Relaxed structures from a DFT study of HNEt2 adsorbed on Si0.5Ge0.5(100)-(2×1), with one H on each dimer atom

They can include metastable forms and reference structures, such as a clean host or a free molecule. Learned potentials proposed many of the starting structures, and made any amorphous part.

A slab (C4Ge28H35NSi28), relaxed in r2SCAN+rVV10 with the first 32 atoms held:
96
Lattice="11.0667 0 0 0 11.0667 0 0 0 32" pbc="T T F"
H 3.598 0.842 5.015
H 9.121 0.841 5.006
H 4.704 1.916 5.021
H 10.257 1.954 5.036
H 0.807 3.582 5.037
H 6.372 3.599 5.017
H 1.93 4.685 5.029
H 7.483 4.721 5.046
H 9.133 6.326 5.044
H 3.584 6.371 5
H 4.724 7.489 5.036
H 10.237 7.505 5.044
H 0.831 9.102 5.049
H 6.342 9.119 5.042
H 1.928 10.234 5.017
H 7.467 10.225 5.018
Ge 2.767 0 5.959
Ge 8.3 0 5.959
Si 0 2.767 5.959
Ge 5.533 2.767 5.959
Ge 2.767 5.533 5.959
Si 8.3 5.533 5.959
Si 0 8.3 5.959
Si 5.533 8.3 5.959
Si 1.383 1.383 7.343
Ge 6.917 1.383 7.343
Si 4.15 4.15 7.343
Ge 9.683 4.15 7.343
Si 1.383 6.917 7.343
Si 6.917 6.917 7.343
Ge 4.15 9.683 7.343
Ge 9.683 9.683 7.343
Si 2.727 2.807 8.676
Si 0.054 5.512 8.702
Ge 5.533 5.532 8.722
Ge 2.754 8.274 8.74
Si 8.259 8.305 8.688
Si 5.55 11.05 8.715
Ge 11.062 0.045 8.76
Ge 8.329 2.74 8.787
Ge 4.123 1.39 9.99
Ge 9.67 6.901 9.98
Si 1.394 9.697 10.049
Si 1.371 4.129 10.137
Si 6.929 4.16 10.064
Si 9.711 1.399 10.229
Ge 4.162 6.916 10.223
Ge 6.906 9.67 10.169
Si 8.285 5.545 11.345
Si 2.768 11.052 11.342
Ge 5.53 2.782 11.386
Ge 11.054 8.324 11.363
Si 0.036 2.764 11.573
Ge 2.733 5.488 11.626
Si 5.539 8.305 11.634
Ge 8.337 11.063 11.642
Si 1.459 1.282 12.801
Ge 9.632 4.24 12.841
Si 6.991 6.833 12.826
Si 4.081 9.775 12.825
Ge 1.286 6.986 12.931
Si 9.78 9.608 12.911
Ge 6.829 1.442 12.953
Ge 4.223 4.081 12.983
Si 4.985 0.449 14.112
Ge 3.244 2.165 14.146
Si 6.074 5.092 14.126
Si 10.518 6.051 14.13
Ge 8.792 7.78 14.111
Ge 2.267 8.882 14.117
Si 0.511 10.595 14.062
Ge 7.784 3.339 14.165
H 5.318 0.005 15.497
H 5.788 5.579 15.501
H 10.845 5.65 15.53
H 8.361 8.146 15.541
H 0.173 11.015 15.455
H 2.74 2.442 15.567
H 8.234 3.016 15.6
H 2.675 8.557 15.565
H 2.954 5.398 15.663
C 2.714 5.392 16.729
H 6.381 1.947 16.776
H 1.975 4.605 16.9
H 2.249 6.346 16.982
N 4.577 3.879 17.233
H 3.898 3.137 17.373
H 4.697 5.943 17.357
C 3.961 5.157 17.559
H 6.557 4.281 17.691
C 6.207 2.159 17.832
C 5.767 3.597 18.021
H 5.441 1.466 18.192
H 7.128 1.954 18.379
H 3.718 5.233 18.634
H 5.607 3.8 19.096

A slab (C4Ge28H35NSi28), relaxed in r2SCAN+rVV10 with the first 32 atoms held:
96
Lattice="11.0667 0 0 0 11.0667 0 0 0 32" pbc="T T F"
H 3.598 0.842 5.015
H 9.121 0.841 5.006
H 4.704 1.916 5.021
H 10.257 1.954 5.036
H 0.807 3.582 5.037
H 6.372 3.599 5.017
H 1.93 4.685 5.029
H 7.483 4.721 5.046
H 9.133 6.326 5.044
H 3.584 6.371 5
H 4.724 7.489 5.036
H 10.237 7.505 5.044
H 0.831 9.102 5.049
H 6.342 9.119 5.042
H 1.928 10.234 5.017
H 7.467 10.225 5.018
Ge 2.767 0 5.959
Ge 8.3 0 5.959
Si 0 2.767 5.959
Ge 5.533 2.767 5.959
Ge 2.767 5.533 5.959
Si 8.3 5.533 5.959
Si 0 8.3 5.959
Si 5.533 8.3 5.959
Si 1.383 1.383 7.343
Ge 6.917 1.383 7.343
Si 4.15 4.15 7.343
Ge 9.683 4.15 7.343
Si 1.383 6.917 7.343
Si 6.917 6.917 7.343
Ge 4.15 9.683 7.343
Ge 9.683 9.683 7.343
Si 2.724 2.81 8.673
Si 0.051 5.514 8.704
Ge 5.53 5.534 8.719
Ge 2.752 8.278 8.743
Si 8.261 8.303 8.689
Si 5.551 11.047 8.714
Ge 11.064 0.042 8.761
Ge 8.332 2.739 8.787
Ge 4.119 1.388 9.979
Ge 9.669 6.903 9.991
Si 1.369 4.131 10.137
Si 6.929 4.162 10.054
Si 1.392 9.697 10.06
Si 9.715 1.395 10.229
Ge 4.16 6.918 10.223
Ge 6.91 9.666 10.169
Si 8.274 5.543 11.345
Si 2.769 11.062 11.343
Ge 5.535 2.776 11.364
Ge 11.059 8.318 11.383
Si 0.034 2.765 11.573
Ge 2.726 5.496 11.626
Si 5.538 8.306 11.635
Ge 8.344 11.055 11.641
Si 1.459 1.288 12.811
Ge 9.632 4.246 12.832
Si 6.989 6.836 12.835
Si 4.081 9.781 12.817
Ge 6.831 1.439 12.932
Si 9.782 9.605 12.929
Ge 4.226 4.076 12.951
Ge 1.29 6.982 12.964
Si 4.994 0.454 14.101
Ge 3.257 2.173 14.139
Ge 7.786 3.327 14.149
Si 6.071 5.075 14.109
Si 10.514 6.037 14.148
Ge 8.792 7.771 14.126
Ge 2.28 8.891 14.125
Si 0.517 10.599 14.073
H 5.338 0.032 15.491
H 5.739 5.489 15.505
H 10.789 5.558 15.526
H 8.33 8.128 15.547
H 0.187 11.039 15.461
H 2.822 2.499 15.578
H 8.199 2.991 15.593
H 2.752 8.616 15.557
H 2.534 5.684 15.686
C 2.78 5.68 16.751
H 10.182 9.129 16.789
H 3.53 6.456 16.923
H 3.232 4.719 16.997
N 0.931 7.209 17.26
H 0.796 5.147 17.393
H 1.615 7.947 17.394
C 1.54 5.928 17.588
H 10.022 6.809 17.74
C 10.367 8.934 17.846
C 10.813 7.501 18.054
H 0.067 9.635 18.187
H 9.451 9.144 18.399
H 1.788 5.854 18.662
H 10.982 7.313 19.13

A slab (C4Ge28H35NSi28), relaxed in r2SCAN+rVV10 with the first 32 atoms held:
96
Lattice="11.0667 0 0 0 11.0667 0 0 0 32" pbc="T T F"
H 3.598 0.842 5.015
H 9.121 0.841 5.006
H 4.704 1.916 5.021
H 10.257 1.954 5.036
H 0.807 3.582 5.037
H 6.372 3.599 5.017
H 1.93 4.685 5.029
H 7.483 4.721 5.046
H 9.133 6.326 5.044
H 3.584 6.371 5
H 4.724 7.489 5.036
H 10.237 7.505 5.044
H 0.831 9.102 5.049
H 6.342 9.119 5.042
H 1.928 10.234 5.017
H 7.467 10.225 5.018
Ge 2.767 0 5.959
Ge 8.3 0 5.959
Si 0 2.767 5.959
Ge 5.533 2.767 5.959
Ge 2.767 5.533 5.959
Si 8.3 5.533 5.959
Si 0 8.3 5.959
Si 5.533 8.3 5.959
Si 1.383 1.383 7.343
Ge 6.917 1.383 7.343
Si 4.15 4.15 7.343
Ge 9.683 4.15 7.343
Si 1.383 6.917 7.343
Si 6.917 6.917 7.343
Ge 4.15 9.683 7.343
Ge 9.683 9.683 7.343
Si 2.725 2.808 8.674
Si 0.05 5.515 8.704
Ge 5.532 5.533 8.72
Ge 2.75 8.278 8.742
Si 8.26 8.303 8.69
Si 5.553 11.046 8.713
Ge 11.064 0.043 8.761
Ge 8.333 2.736 8.786
Ge 4.123 1.385 9.979
Ge 9.669 6.904 9.991
Si 1.367 4.13 10.134
Si 6.933 4.159 10.054
Si 1.391 9.698 10.06
Si 9.714 1.395 10.232
Ge 4.159 6.919 10.22
Ge 6.91 9.668 10.171
Si 8.279 5.538 11.345
Si 2.774 11.057 11.343
Ge 5.537 2.773 11.365
Ge 11.048 8.33 11.383
Si 0.037 2.764 11.575
Ge 2.725 5.495 11.62
Si 5.539 8.304 11.634
Ge 8.345 11.056 11.648
Si 1.462 1.283 12.804
Ge 9.63 4.237 12.842
Si 6.994 6.836 12.826
Si 4.083 9.776 12.826
Ge 6.829 1.438 12.939
Ge 4.226 4.076 12.944
Ge 1.284 6.987 12.945
Si 9.778 9.61 12.947
Si 4.99 0.455 14.106
Ge 3.254 2.176 14.135
Si 6.066 5.082 14.102
Si 10.512 6.044 14.138
Ge 8.785 7.773 14.129
Ge 2.275 8.885 14.125
Si 0.524 10.602 14.078
Ge 7.776 3.331 14.156
H 0.239 0.014 15.458
H 5.327 0.033 15.498
H 5.727 5.5 15.495
H 10.833 5.612 15.529
H 8.289 8.087 15.541
H 2.821 2.512 15.573
H 8.187 3.006 15.603
H 2.708 8.562 15.564
H 8.489 10.893 15.687
C 8.485 0.07 16.753
H 0.814 7.416 16.802
H 9.268 0.813 16.927
H 7.527 0.531 16.997
N 9.992 9.27 17.27
H 7.93 9.158 17.388
H 10.741 9.94 17.422
C 8.717 9.893 17.59
H 9.549 7.298 17.724
C 0.611 7.597 17.859
C 10.252 8.072 18.055
H 1.325 8.346 18.213
H 0.796 6.673 18.408
H 8.637 10.139 18.663
H 10.056 8.233 19.13

A slab (C4Ge28H35NSi28), relaxed in r2SCAN+rVV10 with the first 32 atoms held:
96
Lattice="11.0667 0 0 0 11.0667 0 0 0 32" pbc="T T F"
H 3.598 0.842 5.015
H 9.121 0.841 5.006
H 4.704 1.916 5.021
H 10.257 1.954 5.036
H 0.807 3.582 5.037
H 6.372 3.599 5.017
H 1.93 4.685 5.029
H 7.483 4.721 5.046
H 9.133 6.326 5.044
H 3.584 6.371 5
H 4.724 7.489 5.036
H 10.237 7.505 5.044
H 0.831 9.102 5.049
H 6.342 9.119 5.042
H 1.928 10.234 5.017
H 7.467 10.225 5.018
Ge 2.767 0 5.959
Ge 8.3 0 5.959
Si 0 2.767 5.959
Ge 5.533 2.767 5.959
Ge 2.767 5.533 5.959
Si 8.3 5.533 5.959
Si 0 8.3 5.959
Si 5.533 8.3 5.959
Si 1.383 1.383 7.343
Ge 6.917 1.383 7.343
Si 4.15 4.15 7.343
Ge 9.683 4.15 7.343
Si 1.383 6.917 7.343
Si 6.917 6.917 7.343
Ge 4.15 9.683 7.343
Ge 9.683 9.683 7.343
Si 2.725 2.806 8.676
Si 0.051 5.511 8.703
Ge 5.532 5.533 8.72
Ge 2.753 8.277 8.741
Si 8.259 8.303 8.688
Si 5.549 11.048 8.715
Ge 11.064 0.046 8.76
Ge 8.332 2.741 8.786
Ge 4.119 1.384 9.989
Ge 9.666 6.898 9.985
Si 1.368 4.127 10.138
Si 6.932 4.163 10.059
Si 1.396 9.702 10.054
Si 9.718 1.402 10.228
Ge 4.158 6.916 10.22
Ge 6.905 9.667 10.168
Ge 5.534 2.778 11.369
Si 8.28 5.541 11.353
Ge 11.055 8.324 11.359
Si 2.768 11.056 11.357
Si 0.038 2.765 11.585
Ge 2.727 5.489 11.622
Si 5.533 8.303 11.634
Ge 8.342 11.063 11.629
Si 1.46 1.286 12.827
Si 6.985 6.838 12.832
Si 4.08 9.769 12.835
Ge 6.834 1.438 12.93
Ge 9.632 4.24 12.853
Ge 1.282 6.985 12.931
Si 9.78 9.613 12.901
Ge 4.226 4.076 12.96
Si 5.004 0.446 14.103
Ge 3.269 2.163 14.145
Si 6.073 5.079 14.112
Si 10.502 6.069 14.124
Ge 8.784 7.797 14.102
Ge 2.264 8.874 14.125
Si 0.508 10.588 14.068
Ge 7.781 3.323 14.161
H 5.353 0.034 15.495
H 5.749 5.503 15.504
H 10.8 5.704 15.533
H 8.361 8.164 15.533
H 0.158 10.993 15.46
H 2.864 2.463 15.597
H 8.188 2.985 15.606
H 2.661 8.535 15.572
H 0.418 3.052 15.933
H 2.163 4.787 15.894
C 0.326 3.207 17.028
C 2.096 4.882 16.998
H 3.846 6.142 17.126
H 10.636 3.987 17.159
H 1.393 5.701 17.187
H 10.012 1.559 17.253
H 4.177 4.426 17.356
H 0.626 1.141 17.584
H 2.26 2.947 17.593
N 1.562 3.685 17.62
C 3.458 5.223 17.567
C 10.939 1.925 17.697
H 3.401 5.351 18.648
H 10.777 2.087 18.764

A slab (C4Ge28H35NSi28), relaxed in r2SCAN+rVV10 with the first 32 atoms held:
96
Lattice="11.0667 0 0 0 11.0667 0 0 0 32" pbc="T T F"
H 3.598 0.842 5.015
H 9.121 0.841 5.006
H 4.704 1.916 5.021
H 10.257 1.954 5.036
H 0.807 3.582 5.037
H 6.372 3.599 5.017
H 1.93 4.685 5.029
H 7.483 4.721 5.046
H 9.133 6.326 5.044
H 3.584 6.371 5
H 4.724 7.489 5.036
H 10.237 7.505 5.044
H 0.831 9.102 5.049
H 6.342 9.119 5.042
H 1.928 10.234 5.017
H 7.467 10.225 5.018
Ge 2.767 0 5.959
Ge 8.3 0 5.959
Si 0 2.767 5.959
Ge 5.533 2.767 5.959
Ge 2.767 5.533 5.959
Si 8.3 5.533 5.959
Si 0 8.3 5.959
Si 5.533 8.3 5.959
Si 1.383 1.383 7.343
Ge 6.917 1.383 7.343
Si 4.15 4.15 7.343
Ge 9.683 4.15 7.343
Si 1.383 6.917 7.343
Si 6.917 6.917 7.343
Ge 4.15 9.683 7.343
Ge 9.683 9.683 7.343
Si 2.743 2.801 8.677
Si 0.032 5.519 8.706
Ge 5.534 5.534 8.721
Ge 2.755 8.278 8.733
Si 8.264 8.285 8.691
Si 5.543 11.062 8.715
Ge 11.057 0.052 8.756
Ge 8.331 2.742 8.791
Ge 4.152 1.415 10.031
Ge 9.633 6.869 10.036
Si 1.398 9.704 10.035
Si 1.359 4.119 10.097
Si 6.931 4.17 10.067
Ge 6.915 9.676 10.131
Si 9.711 1.398 10.233
Ge 4.163 6.923 10.215
Ge 11.059 8.324 11.341
Si 2.769 11.059 11.34
Ge 5.612 2.786 11.444
Si 8.257 5.483 11.442
Si 0.034 2.791 11.558
Ge 2.697 5.49 11.57
Si 5.54 8.344 11.602
Ge 8.307 11.063 11.62
Si 1.433 1.283 12.779
Si 6.976 6.898 12.848
Si 4.083 9.789 12.826
Ge 4.168 4.067 12.924
Ge 9.598 4.134 12.918
Ge 1.282 6.986 12.91
Si 9.783 9.625 12.863
Ge 6.936 1.476 13.021
Si 0.497 10.597 14.048
Si 5.025 0.468 14.082
Ge 3.227 2.141 14.115
Si 5.374 5.741 14.133
Si 10.524 6.017 14.095
Ge 8.84 7.803 14.094
Ge 2.256 8.887 14.098
Ge 8.157 2.977 14.556
H 4.385 6.727 14.663
H 9.221 1.927 15.027
H 0.161 11.001 15.445
H 5.291 0.052 15.497
H 10.866 5.7 15.518
H 8.462 8.242 15.521
H 2.773 2.475 15.551
H 6.915 4.62 15.584
H 2.649 8.551 15.551
H 5.075 3.357 15.774
N 6.043 5.186 15.811
H 6.473 7.239 16.023
C 5.114 4.207 16.456
H 4.12 4.662 16.48
H 8.516 5.99 16.74
C 6.392 6.366 16.673
H 5.544 6.541 17.338
C 7.692 6.177 17.43
H 6.536 3.274 17.784
C 5.545 3.729 17.826
H 7.922 7.092 17.978
H 7.646 5.352 18.138
H 4.838 2.966 18.156
H 5.546 4.524 18.571
